Relaxed surfaces of CoSiNi (P63/mmc)

Miller indices refer to the conventional cell with roughly a = 3.9 Å, c = 4.9 Å. A slab's termination, or an adsorbate's site, needn't be the most stable one. Unless it was free, the lattice is the bulk crystal's, which may come from another functional.

A (11-20) slab with C added as an adsorbate (1 C, 8 Co, 8 Ni and 8 Si atoms, net moment 2 μB), relaxed in RPBE with the first 12 atoms held:
25
Lattice="4.9704 0 0 0 6.6787 0 0 0 20.4935" pbc="T T F"
Ni 1.243 1 5.776
Ni 3.728 5.679 5.776
Si 3.728 1.312 6.008
Si 1.243 5.367 6.008
Co 0 3.339 6.151
Co 2.485 3.339 6.151
Co 0 0 7.814
Co 2.485 0 7.814
Si 1.243 2.137 7.822
Si 3.728 4.542 7.822
Ni 3.728 2.283 8.18
Ni 1.243 4.396 8.18
Ni 1.095 1.048 9.789
Ni 3.701 5.596 9.853
Si 3.461 1.192 10.145
Co 2.457 3.326 10.09
Si 1.153 5.451 10.179
Co 0 3.363 10.278
Co 4.754 0.217 11.846
Si 1.236 1.971 11.927
Co 2.237 6.499 11.939
Si 3.924 4.662 12.023
Ni 3.577 2.361 12.187
Ni 1.668 4.092 12.411
C 0.722 5.612 12.623

A (11-20) slab with C added as an adsorbate (1 C, 8 Co, 8 Ni and 8 Si atoms, net moment 1.3 μB), relaxed in RPBE with the first 12 atoms held:
25
Lattice="4.9704 0 0 0 6.6787 0 0 0 20.4935" pbc="T T F"
Ni 1.243 1 5.776
Ni 3.728 5.679 5.776
Si 3.728 1.312 6.008
Si 1.243 5.367 6.008
Co 0 3.339 6.151
Co 2.485 3.339 6.151
Co 0 0 7.814
Co 2.485 0 7.814
Si 1.243 2.137 7.822
Si 3.728 4.542 7.822
Ni 3.728 2.283 8.18
Ni 1.243 4.396 8.18
Ni 1.243 1.046 9.831
Ni 3.728 5.644 9.813
Si 3.728 1.236 10.172
Co 0.011 3.347 10.186
Co 2.474 3.347 10.186
Si 1.243 5.46 10.158
Si 1.243 2.048 11.935
Si 3.728 4.558 11.856
Co 2.488 6.605 11.941
Co 4.968 6.605 11.941
Ni 3.728 2.282 12.22
Ni 1.243 4.388 12.327
C 1.243 6.139 13.085

A (11-20) slab with O added as an adsorbate (8 Co, 8 Ni, 1 O and 8 Si atoms, net moment 1.1 μB), relaxed in RPBE with the first 12 atoms held:
25
Lattice="4.9704 0 0 0 6.6787 0 0 0 20.4935" pbc="T T F"
Ni 1.243 1 5.776
Ni 3.728 5.679 5.776
Si 3.728 1.312 6.008
Si 1.243 5.367 6.008
Co 0 3.339 6.151
Co 2.485 3.339 6.151
Co 0 0 7.814
Co 2.485 0 7.814
Si 1.243 2.137 7.822
Si 3.728 4.542 7.822
Ni 3.728 2.283 8.18
Ni 1.243 4.396 8.18
Ni 1.243 1.087 9.846
Ni 3.728 5.61 9.818
Si 3.728 1.198 10.164
Co 0.004 3.339 10.169
Co 2.481 3.339 10.169
Si 1.243 5.479 10.157
Co 2.501 6.633 11.831
Co 4.954 6.633 11.831
Si 1.243 2.128 11.97
Si 3.728 4.636 11.951
Ni 3.728 2.365 12.167
Ni 1.243 4.346 12.222
O 1.243 0.789 13.056

A (11-20) slab with O added as an adsorbate (8 Co, 8 Ni, 1 O and 8 Si atoms, net moment 0.1 μB), relaxed in RPBE with the first 12 atoms held:
25
Lattice="4.9704 0 0 0 6.6787 0 0 0 20.4935" pbc="T T F"
Ni 1.243 1 5.776
Ni 3.728 5.679 5.776
Si 3.728 1.312 6.008
Si 1.243 5.367 6.008
Co 0 3.339 6.151
Co 2.485 3.339 6.151
Co 0 0 7.814
Co 2.485 0 7.814
Si 1.243 2.137 7.822
Si 3.728 4.542 7.822
Ni 3.728 2.283 8.18
Ni 1.243 4.396 8.18
Ni 3.756 5.607 9.811
Ni 1.138 1.109 9.852
Si 1.204 5.5 10.134
Si 3.665 1.215 10.151
Co 2.475 3.347 10.183
Co 4.963 3.341 10.242
Co 2.441 6.649 11.748
Co 4.875 6.662 11.887
Si 1.279 2.077 12.033
Si 3.723 4.62 11.959
Ni 3.569 2.318 12.247
Ni 1.288 4.418 12.175
O 0.166 1.48 13.169

A (11-20) slab (8 Co, 8 Ni and 8 Si atoms, net moment 0.3 μB), relaxed in RPBE with the first 12 atoms held:
24
Lattice="4.9704 0 0 0 6.6787 0 0 0 20.4935" pbc="T T F"
Ni 1.243 1 5.776
Ni 3.728 5.679 5.776
Si 3.728 1.312 6.008
Si 1.243 5.367 6.008
Co 0 3.339 6.151
Co 2.485 3.339 6.151
Co 0 0 7.814
Co 2.485 0 7.814
Si 1.243 2.137 7.822
Si 3.728 4.542 7.822
Ni 3.728 2.283 8.18
Ni 1.243 4.396 8.18
Ni 1.243 1.074 9.815
Ni 3.728 5.605 9.815
Si 3.728 1.209 10.184
Co 0 3.34 10.189
Co 2.485 3.34 10.189
Si 1.243 5.47 10.184
Co 0 0.001 11.844
Co 2.485 0.001 11.844
Si 1.243 2.028 11.994
Si 3.728 4.652 11.995
Ni 3.728 2.34 12.228
Ni 1.243 4.34 12.228
